Relaxed structures from a DFT study of interstitial Ru in YAl3N4 (Cm)

They can include metastable forms and reference structures, such as a clean host or a free molecule. Learned potentials proposed many of the starting structures, and made any amorphous part.

A periodic cell (Al27N36RuY9, charge +1, net moment 1 μB), relaxed in DD-RSH-CAM:
73
Lattice="0 -9.8123 0 9.1326 0 5.0285 -8.6343 -4.9061 5.0669" pbc="T T T"
Y -0.001 -9.763 0.035
Y -0.001 -3.321 0.034
N 0.156 -1.637 1.308
N 0.304 -8.114 1.424
N 0.304 -4.968 1.424
Al 2.199 -8.173 1.705
Al 2.201 -4.912 1.702
Al 1.852 -1.636 2.075
Al -1.345 -1.637 2.433
Al -1.343 -8.205 2.489
Al -1.343 -4.88 2.489
Ru 0.83 -6.539 2.779
N -1.234 -9.835 3.422
N 4.686 -8.173 3.384
N 4.686 -4.913 3.385
N -1.234 -3.249 3.424
N 4.727 -1.637 3.427
N -1.251 -6.543 3.494
N -4.603 -9.776 3.853
N -4.655 -6.54 3.87
N -4.603 -3.304 3.852
N 7.185 -9.78 4.005
N 7.184 -6.541 3.956
N 7.185 -3.302 4.005
N 1.277 -1.635 3.954
Al -5.448 -11.447 4.246
N 1.004 -8.086 4.337
N 0.999 -4.996 4.342
Al -5.503 -8.165 4.359
Al -5.503 -4.916 4.36
Al 0.331 -9.813 4.534
Al 6.286 -8.165 4.469
Al 6.286 -4.918 4.47
Al 0.33 -3.268 4.535
Al 6.323 -1.635 4.483
Y 3.09 -8.141 4.946
Y 3.088 -4.943 4.944
Y -2.732 -9.816 5.038
Al 0.229 -6.542 5.027
Y -2.733 -3.272 5.038
Y 3.216 -1.636 5.03
Y -2.806 -6.544 5.05
N -5.523 -11.45 6.2
N 3.339 -9.762 6.314
N 3.318 -6.542 6.344
N 3.338 -3.324 6.314
N -2.488 -11.45 6.357
N -2.534 -8.175 6.377
N -5.716 -8.129 6.446
N -5.718 -4.954 6.447
N -2.534 -4.912 6.376
N 6.065 -8.161 6.475
N 6.066 -4.921 6.476
N 6.008 -1.635 6.463
N 0.086 -13.065 6.583
N 0.086 -9.831 6.58
N 0.029 -6.542 6.859
Al 5.062 -9.777 7.042
Al 5.061 -3.305 7.042
Al 5.049 -6.54 7.055
Al -0.842 -11.448 7.154
Al -0.893 -8.217 7.233
Al -0.893 -4.867 7.233
Al -3.92 -11.449 7.482
Al 1.87 -9.796 7.455
Al -3.971 -8.162 7.516
Al -3.972 -4.925 7.516
Al 1.87 -3.289 7.455
Al 1.891 -6.543 7.557
N 2.005 -11.448 8.431
N 1.978 -8.197 8.513
N 1.978 -4.888 8.514
Y 0.502 -11.448 10.026

A periodic cell (Al27N36RuY9, net moment 2 μB), relaxed in DD-RSH-CAM:
73
Lattice="0 -9.8123 0 9.1326 0 5.0285 -8.6343 -4.9061 5.0669" pbc="T T T"
N -0.03 -4.856 1.326
N -0.001 -8.278 1.351
N 0.108 -1.641 1.412
Ru 3.567 -7.236 1.982
Al 1.718 -4.865 2.032
Al 1.813 -1.701 2.144
Al 1.566 -8.488 2.248
Al -1.416 -8.224 2.514
Al -1.393 -4.905 2.525
Al -1.385 -1.665 2.508
N 4.869 -8.158 3.445
N -1.332 -9.856 3.533
N -1.253 -6.571 3.459
N -1.295 -3.287 3.528
N 4.739 -1.618 3.46
N 4.994 -4.736 3.608
N -4.669 -9.806 3.857
N -4.643 -6.545 3.943
N 1.222 -4.936 3.911
N -4.692 -3.268 3.901
N 7.195 -6.515 4.004
N 1.236 -1.669 4.009
N 1.115 -8.281 4.055
Al -5.622 -11.416 4.232
Al -5.523 -8.187 4.415
Al -5.542 -4.917 4.447
Al 0.343 -6.57 4.479
Al 0.348 -3.317 4.491
Al 6.345 -1.621 4.488
Al 0.285 -9.879 4.569
Al 6.402 -8.246 4.596
Al 6.486 -4.73 4.709
Y 3.168 -8.169 4.901
Y 3.235 -4.966 4.871
Y 3.198 -1.668 5.039
Y -2.809 -13.026 5.133
Y -8.495 -11.472 5.134
Y -2.843 -9.868 5.13
Y -8.535 -8.135 5.07
Y -2.73 -6.552 5.054
N -6.29 -11.161 5.979
N 3.37 -9.78 6.281
N 3.348 -6.561 6.288
N 3.359 -3.368 6.289
N -2.232 -11.429 6.425
N -2.55 -8.187 6.398
N -2.558 -4.911 6.38
N 0.164 -9.771 6.538
N 6.011 -8.187 6.523
N 0.097 -6.544 6.511
N 0.169 -3.359 6.499
N 6 -1.649 6.489
N -5.834 -8.185 6.578
N -5.866 -5.004 6.578
N 6.026 -4.9 6.59
Al -0.542 -11.467 7.132
Al 5.047 -9.807 7.076
Al 5.026 -6.546 7.102
Al -0.853 -4.918 7.126
Al 5.026 -3.302 7.106
Al -0.84 -8.172 7.15
Al 1.902 -9.77 7.408
Al 1.892 -6.552 7.438
Al 1.898 -3.362 7.409
Al -3.987 -4.941 7.53
Al -3.976 -8.154 7.563
Al -3.055 -11.272 8.017
N 1.872 -11.473 8.264
N 2.025 -8.176 8.433
N 2.001 -4.944 8.464
N -1.4 -4.911 9.02
N -1.303 -8.079 9.053
Y 0.511 -4.98 10.077

A periodic cell (Al27N36RuY9, charge -1, net moment 1 μB), relaxed in DD-RSH-CAM:
73
Lattice="0 -9.8123 0 9.1326 0 5.0285 -8.6343 -4.9061 5.0669" pbc="T T T"
N 0.094 -8.244 1.442
N 0.259 -4.969 1.386
N 0.233 -1.665 1.379
N 2.805 -6.69 2.321
Al 1.804 -4.953 2.424
N 2.804 -3.323 2.403
Al 1.764 -1.699 2.443
N 2.79 -9.876 2.49
Al 1.646 -8.326 2.453
Al -1.369 -8.196 2.546
Al -1.269 -4.92 2.484
Al -1.28 -1.641 2.504
Al 4.699 -9.822 2.663
Al 4.806 -6.598 2.669
Al 4.686 -3.301 2.68
N -1.261 -3.299 3.448
N -1.389 -9.847 3.539
N -4.594 -9.601 3.55
N -1.349 -6.533 3.501
N 5.025 -8.202 3.602
N 4.977 -4.962 3.591
N -4.575 -3.158 3.648
N 4.994 -1.656 3.571
Al -5.487 -11.229 3.671
N -4.572 -6.408 3.68
Al -5.469 -4.785 3.769
N 1.041 -11.467 4.205
N 1.007 -8.208 4.215
N 1.118 -4.974 4.202
Al 6.591 -8.166 4.541
Al 6.574 -4.918 4.506
Al 6.558 -1.639 4.507
Al 0.18 -9.843 4.623
Al 0.209 -6.564 4.599
Al 0.279 -3.312 4.581
Y 3.188 -8.16 4.771
Y 3.201 -1.6 4.827
Y 3.24 -4.94 4.913
Y -2.739 -13.07 5.109
Y -8.265 -11.529 5.099
Y -2.991 -9.861 5.101
Y -8.369 -8.221 5.076
Y -2.875 -6.558 5.108
Y -8.343 -4.915 5.089
Ru -5.412 -12.547 5.608
N 3.391 -9.743 6.199
N 3.42 -3.263 6.21
N 3.424 -6.641 6.337
N -2.643 -8.224 6.423
N -2.608 -4.92 6.432
N 6.177 -4.848 6.428
N 6.167 -1.607 6.432
N -2.503 -11.448 6.46
N -0.027 -9.786 6.538
N 6.144 -8.123 6.458
N -0.059 -6.536 6.53
N -0.005 -3.291 6.517
Al 5.22 -9.776 6.828
Al 5.268 -6.436 6.904
Al 5.194 -3.216 6.889
Al -0.815 -11.436 7.201
Al 1.74 -9.752 7.195
Al -0.923 -8.187 7.17
Al 1.708 -6.492 7.244
Al -0.9 -4.901 7.186
Al 1.796 -3.228 7.218
N 1.912 -11.371 8.093
N 1.889 -8.119 8.192
Al 3.692 -7.998 8.19
N 1.943 -4.864 8.176
N -1.136 -11.448 9.101
N -1.192 -8.185 9.075
N -1.17 -4.91 9.089

A periodic cell (Al27N36RuY9, charge -2), relaxed in DD-RSH-CAM:
73
Lattice="0 -9.8123 0 9.1326 0 5.0285 -8.6343 -4.9061 5.0669" pbc="T T T"
N 0.25 -4.985 1.376
N 0.23 -1.669 1.371
N 0.07 -8.252 1.451
N 2.801 -6.677 2.412
Al 1.789 -4.974 2.421
N 2.802 -3.332 2.395
Al 1.758 -1.702 2.437
N 2.79 -9.871 2.516
Al 1.628 -8.318 2.456
Al -1.389 -8.195 2.548
Al -1.283 -4.924 2.478
Al -1.295 -1.642 2.498
Al 4.781 -6.614 2.643
Al 4.712 -9.816 2.651
Al 4.697 -3.304 2.668
Al -5.436 -8.011 3.284
N -1.272 -3.298 3.443
N -1.393 -9.851 3.543
N -1.354 -6.534 3.509
N -4.606 -9.623 3.563
N 5.041 -8.208 3.598
N 4.996 -4.964 3.565
N -4.545 -3.132 3.596
N 5.001 -1.657 3.554
Al -5.493 -11.281 3.737
N -4.599 -6.395 3.691
Al -5.493 -4.72 3.885
N 1.031 -11.466 4.193
N 0.998 -8.208 4.221
N 1.089 -4.961 4.193
Al 6.601 -8.162 4.548
Al 6.578 -4.934 4.503
Al 6.559 -1.629 4.505
Al 0.181 -9.843 4.625
Al 0.209 -6.559 4.605
Al 0.259 -3.306 4.586
Y 3.194 -8.139 4.762
Y 3.2 -1.581 4.802
Y 3.232 -4.926 4.858
Y -2.794 -13.084 5.103
Y -8.202 -11.555 5.099
Y -2.991 -9.88 5.106
Y -8.389 -8.232 5.071
Y -2.885 -6.545 5.105
Y -8.314 -4.905 5.087
Ru -5.381 -12.606 5.652
N 3.39 -9.737 6.179
N 3.416 -3.254 6.151
N 3.411 -6.599 6.288
N -2.638 -8.222 6.401
N -2.577 -4.93 6.436
N 6.168 -4.858 6.42
N 6.162 -1.599 6.419
N -2.486 -11.457 6.458
N -0.015 -9.782 6.542
N 6.126 -8.12 6.467
N -0.04 -6.54 6.538
N 0.013 -3.288 6.521
Al 5.191 -9.776 6.829
Al 5.216 -6.426 6.898
Al 5.176 -3.216 6.868
Al -0.801 -11.443 7.207
Al 1.768 -9.751 7.192
Al -0.919 -8.185 7.159
Al 1.745 -6.48 7.239
Al -0.875 -4.895 7.19
Al 1.826 -3.229 7.202
N 1.927 -11.369 8.073
N 1.901 -8.113 8.207
N 1.951 -4.859 8.162
N -1.11 -11.454 9.109
N -1.199 -8.184 9.063
N -1.154 -4.907 9.093

A periodic cell (Al27N36RuY9, charge -3, net moment 1 μB), relaxed in DD-RSH-CAM:
73
Lattice="0 -9.8123 0 9.1326 0 5.0285 -8.6343 -4.9061 5.0669" pbc="T T T"
N 0.066 -8.253 1.446
N 0.234 -4.979 1.373
N 0.208 -1.676 1.385
N 2.798 -6.674 2.405
Al 1.77 -4.971 2.42
Al 1.754 -1.714 2.432
N 2.791 -9.876 2.497
Al 1.625 -8.315 2.454
Al -1.408 -8.194 2.533
Al -1.308 -4.93 2.474
N 2.818 -3.339 2.545
Al -1.321 -1.641 2.496
Al 4.719 -9.811 2.644
Al 4.789 -6.613 2.636
Al 4.727 -3.297 2.675
N -1.296 -3.3 3.443
N -1.404 -9.845 3.54
N -1.365 -6.542 3.508
N 5.032 -4.964 3.541
N 5.024 -1.646 3.546
N -4.61 -9.655 3.569
N 5.053 -8.207 3.583
N -4.552 -3.152 3.599
Al -5.492 -11.297 3.75
N -4.613 -6.398 3.657
Al -5.512 -8.051 3.839
Al -5.493 -4.738 3.878
N 1.014 -11.462 4.188
N 0.991 -8.21 4.21
N 1.054 -4.961 4.179
Al 6.612 -8.167 4.542
Al 6.593 -4.936 4.509
Al 6.573 -1.627 4.513
Al 0.174 -9.84 4.622
Al 0.202 -6.563 4.604
Al 0.245 -3.304 4.574
Y 3.191 -8.123 4.742
Y 3.223 -4.857 4.778
Y 3.196 -1.591 4.766
Y -2.804 -13.082 5.107
Y -8.196 -11.554 5.096
Y -2.986 -9.873 5.111
Y -8.349 -8.224 5.062
Y -2.899 -6.547 5.093
Y -8.294 -4.918 5.087
Ru -5.382 -12.63 5.655
N 3.387 -9.755 6.121
N 3.386 -6.512 6.156
N 3.414 -3.239 6.152
N -2.614 -8.21 6.4
N 6.116 -8.123 6.441
N -2.562 -4.935 6.432
N 6.153 -4.878 6.418
N 6.147 -1.593 6.421
N -2.471 -11.455 6.453
N 0.003 -9.784 6.54
N -0.015 -6.539 6.533
N 0.021 -3.287 6.515
Al 5.133 -9.735 6.835
Al 5.127 -6.475 6.881
Al 5.167 -3.224 6.864
Al -0.784 -11.438 7.202
Al 1.815 -9.733 7.174
Al -0.887 -8.178 7.161
Al 1.815 -6.49 7.203
Al -0.852 -4.905 7.185
Al 1.834 -3.227 7.199
N 1.933 -11.364 8.073
N 1.932 -8.111 8.149
N 1.958 -4.861 8.155
N -1.095 -11.459 9.104
N -1.184 -8.182 9.061
N -1.135 -4.908 9.09

A periodic cell (Al27N36RuY9, charge +2, net moment 2 μB), relaxed in DD-RSH-CAM:
73
Lattice="0 -9.8123 0 9.1326 0 5.0285 -8.6343 -4.9061 5.0669" pbc="T T T"
N 0.16 -8.156 1.223
N 0.159 -4.959 1.223
N 0.232 -1.651 1.283
N 2.773 -6.556 1.593
Al 1.806 -8.183 2.082
Al 1.806 -4.929 2.082
Al 1.87 -1.65 2.165
Al -1.317 -8.142 2.336
Al -1.317 -4.973 2.336
Al -1.26 -1.65 2.338
Al 4.465 -6.556 2.56
N -1.307 -9.804 3.245
N -1.307 -3.31 3.245
N 4.764 -1.651 3.345
N -1.179 -6.557 3.369
N 4.639 -8.211 3.5
N 4.638 -4.902 3.5
N 1.25 -8.204 3.917
N 1.25 -4.905 3.917
N 1.209 -11.461 3.978
N -4.638 -9.785 4.028
N -4.482 -6.556 4.002
N -4.638 -3.326 4.029
Al 0.266 -9.78 4.266
Al 0.266 -3.33 4.265
Al 6.422 -1.649 4.311
Al 6.289 -8.197 4.419
Al 0.415 -6.555 4.412
Al 6.289 -4.912 4.419
Al -5.391 -8.041 4.693
Al -5.391 -5.069 4.693
Al -5.305 -11.461 4.851
Y -2.617 -9.788 5.035
Y -2.618 -3.325 5.035
Y 3.14 -8.33 5.086
Y -2.571 -6.556 5.065
Y 3.141 -4.782 5.087
Ru 3.975 -1.65 5.114
Y 1.514 -11.464 6.238
N -0.278 -9.912 6.226
N -0.279 -3.196 6.226
N -2.935 -11.463 6.292
N 3.376 -6.557 6.3
N 3.517 -10.034 6.428
N -2.648 -8.188 6.398
N 6.055 -8.163 6.436
N -2.647 -4.925 6.4
N 6.054 -4.949 6.436
N 3.518 -3.078 6.428
N 6.173 -1.65 6.431
N 0.106 -6.555 6.502
N -5.825 -8.185 6.586
N -5.825 -4.928 6.587
Al -1.246 -11.46 7.046
Al 5.336 -9.838 7.039
Al 5.337 -3.274 7.04
Al -0.906 -8.235 7.077
Al 5.075 -6.556 7.083
Al -0.906 -4.875 7.078
Al -4.097 -8.221 7.52
Al 1.974 -6.557 7.493
Al -4.097 -4.893 7.522
Al 2.884 -9.779 8.098
Al 2.885 -3.333 8.098
N 2.265 -11.462 8.639
N 2.222 -8.139 8.557
N 2.224 -4.973 8.556
N -1.512 -11.46 8.909
N -1.37 -8.225 8.952
N -1.371 -4.883 8.951
Y 0.482 -11.464 9.935
Y 0.576 -8.19 10.027
Y 0.576 -4.924 10.025

A periodic cell (Al27N36RuY9, charge +4, net moment 2 μB), relaxed in DD-RSH-CAM:
73
Lattice="0 -9.8123 0 9.1326 0 5.0285 -8.6343 -4.9061 5.0669" pbc="T T T"
N 0.16 -8.165 1.222
N 0.16 -4.951 1.222
N 0.273 -1.651 1.33
N 2.765 -6.556 1.569
Al 1.806 -8.174 2.071
Al 1.806 -4.938 2.071
Al 1.938 -1.65 2.137
Al -1.306 -8.151 2.341
Al -1.306 -4.964 2.341
Al -1.259 -1.651 2.319
Al 4.431 -6.557 2.558
N -1.25 -9.838 3.251
N -1.249 -3.276 3.251
N -1.184 -6.558 3.369
N 4.675 -1.651 3.449
N 4.634 -8.201 3.515
N 4.634 -4.912 3.515
N 1.26 -8.188 3.911
N 1.262 -4.922 3.911
N -4.611 -9.794 3.961
N -4.474 -6.555 3.998
N -4.61 -3.317 3.962
N 1.544 -1.649 4.093
Al 0.32 -9.753 4.283
Al 0.32 -3.358 4.283
Al 6.288 -8.198 4.44
Al 0.408 -6.555 4.409
Al 6.288 -4.911 4.44
Al 6.477 -1.648 4.361
Al -5.378 -8.042 4.668
Al -5.377 -5.069 4.668
Al -5.258 -11.461 4.842
Y -2.597 -9.769 5.02
Y -2.597 -3.344 5.021
Ru 3.782 -1.652 5.03
Y 3.129 -8.292 5.094
Y -2.571 -6.556 5.07
Y 3.131 -4.82 5.095
N -0.319 -13.005 6.218
N -3.004 -11.463 6.248
N -0.318 -9.916 6.22
N 3.386 -6.557 6.322
N 6.097 -1.649 6.337
Y 1.324 -11.461 6.401
N 3.489 -10.077 6.369
N -2.659 -8.177 6.421
N 6.052 -8.178 6.446
N -2.658 -4.935 6.425
N 6.052 -4.934 6.446
N 3.49 -3.036 6.371
N 0.103 -6.555 6.508
N -5.799 -8.193 6.571
N -5.8 -4.92 6.571
Al 5.321 -9.835 7.032
Al 5.321 -3.277 7.033
Al -1.36 -11.46 7.065
Al -0.915 -8.213 7.091
Al 5.088 -6.556 7.097
Al -0.914 -4.897 7.091
Al -4.107 -14.636 7.506
Al -4.106 -8.289 7.504
Al 1.972 -6.557 7.497
Al 2.891 -9.787 8.081
Al 2.892 -3.325 8.082
N 2.228 -8.155 8.541
N 2.23 -4.958 8.541
N 2.258 -11.463 8.609
N -1.52 -11.46 8.915
N -1.378 -8.212 8.965
N -1.377 -4.896 8.965
Y 0.485 -11.464 9.953
Y 0.594 -8.185 10.034
Y 0.595 -4.929 10.034

A periodic cell (Al27N36RuY9), relaxed in DD-RSH-CAM:
73
Lattice="0 -9.8123 0 9.1326 0 5.0285 -8.6343 -4.9061 5.0669" pbc="T T T"
N -0.003 -4.867 1.336
N -0.045 -8.262 1.365
N 0.141 -1.61 1.413
N 2.834 -9.802 1.599
Al 1.732 -4.853 2.05
Al 1.836 -1.668 2.17
Al 1.425 -8.516 2.377
Al -1.452 -8.209 2.533
Al -1.397 -4.898 2.513
Al -1.371 -1.642 2.513
N 4.903 -8.237 3.471
N -1.272 -6.548 3.473
N 4.94 -4.847 3.539
N -1.289 -3.275 3.512
N 4.759 -1.658 3.466
N -1.343 -9.851 3.553
N -4.651 -9.748 3.817
N -4.655 -6.509 3.933
N 1.227 -4.937 3.932
N -4.649 -3.229 3.866
N 1.231 -11.469 4.025
N 7.213 -6.555 3.986
Al -5.575 -11.368 4.193
N 1.043 -8.28 4.151
Al -5.527 -8.159 4.404
Al -5.511 -4.86 4.393
Al 0.318 -6.555 4.515
Al 0.347 -3.311 4.492
Al 6.357 -1.649 4.497
Al 0.253 -9.892 4.63
Al 6.43 -8.263 4.599
Al 6.462 -4.808 4.635
Y 3.165 -8.133 4.838
Y 3.231 -4.932 4.896
Y -8.595 -4.957 5.046
Y 3.205 -1.635 5.029
Y -2.8 -13.069 5.143
Y -8.456 -11.459 5.135
Y -2.87 -9.883 5.136
Y -8.556 -8.136 5.087
Y -2.753 -6.577 5.059
N -6.144 -11.047 5.951
N 3.355 -9.734 6.254
N 3.346 -6.55 6.279
N 3.377 -3.328 6.283
N -2.251 -11.458 6.407
N -2.543 -8.211 6.398
N -2.514 -4.954 6.382
N 6.016 -8.166 6.52
N 0.106 -6.547 6.536
N 6.026 -4.901 6.544
N 0.171 -3.351 6.51
N 6.017 -1.627 6.48
N 0.145 -9.796 6.58
N -5.824 -8.152 6.583
Ru -5.257 -12.42 6.9
Al 5.041 -9.766 7.045
Al 5.023 -6.532 7.087
Al -0.829 -4.934 7.141
Al 5.059 -3.277 7.077
Al -0.593 -11.479 7.164
Al -0.842 -8.187 7.163
Al 1.903 -9.749 7.409
Al 1.9 -6.542 7.437
Al 1.91 -3.323 7.403
Al -3.971 -8.185 7.56
Al -3.912 -4.951 7.561
Al -3.167 -11.419 7.954
N 1.91 -11.45 8.276
N 2.007 -8.153 8.452
N 2.017 -4.909 8.457
N -1.371 -4.948 9.035
N -1.327 -8.131 9.055

A periodic cell (Al27N36RuY9, charge +3, net moment 3 μB), relaxed in DD-RSH-CAM:
73
Lattice="0 -9.8123 0 9.1326 0 5.0285 -8.6343 -4.9061 5.0669" pbc="T T T"
N 0.164 -8.162 1.221
N 0.163 -4.953 1.221
N 0.25 -1.65 1.295
N 2.765 -6.556 1.579
Al 1.807 -8.181 2.081
Al 1.807 -4.932 2.081
Al 1.888 -1.649 2.16
Al -1.309 -8.145 2.336
Al -1.309 -4.969 2.336
Al -1.257 -1.65 2.326
Al 4.442 -6.557 2.56
N -1.288 -9.816 3.243
N -1.288 -3.297 3.243
N -1.177 -6.557 3.367
N 4.753 -1.651 3.395
N 4.639 -8.205 3.508
N 4.638 -4.907 3.507
N 1.252 -8.205 3.917
N 1.253 -4.906 3.917
N 1.298 -11.461 4.038
N -4.62 -9.792 3.994
N -4.477 -6.556 3.999
N -4.62 -3.32 3.994
Al 0.28 -9.776 4.264
Al 0.28 -3.335 4.264
Al 6.288 -8.195 4.437
Al 0.417 -6.555 4.407
Al 6.287 -4.914 4.436
Al 6.47 -1.649 4.361
Al -5.384 -8.043 4.678
Al -5.383 -5.069 4.679
Al -5.28 -11.462 4.845
Y -2.606 -9.785 5.027
Y -2.607 -3.329 5.028
Ru 3.881 -1.65 5.05
Y 3.135 -8.31 5.089
Y -2.569 -6.556 5.063
Y 3.136 -4.803 5.09
N -0.308 -13.011 6.238
N -0.308 -9.91 6.239
N -2.975 -11.463 6.275
Y 1.354 -11.462 6.34
N 3.384 -6.557 6.305
N 3.514 -10.066 6.39
N -2.652 -8.183 6.404
N 6.054 -8.172 6.441
N -2.652 -4.93 6.407
N 6.054 -4.939 6.441
N 3.515 -3.047 6.39
N 6.173 -1.65 6.393
N 0.106 -6.555 6.505
N -5.81 -8.184 6.583
N -5.809 -4.929 6.583
Al 5.343 -9.843 7.036
Al 5.343 -3.269 7.037
Al -1.321 -11.461 7.069
Al -0.915 -8.218 7.091
Al 5.082 -6.556 7.089
Al -0.915 -4.892 7.091
Al -4.093 -14.671 7.517
Al -4.093 -8.254 7.515
Al 1.977 -6.557 7.488
Al 2.9 -9.789 8.081
Al 2.9 -3.323 8.081
N 2.231 -8.153 8.539
N 2.233 -4.96 8.539
N 2.26 -11.462 8.621
N -1.517 -11.46 8.921
N -1.374 -8.22 8.965
N -1.374 -4.888 8.965
Y 0.485 -11.463 9.943
Y 0.59 -8.189 10.022
Y 0.591 -4.925 10.022
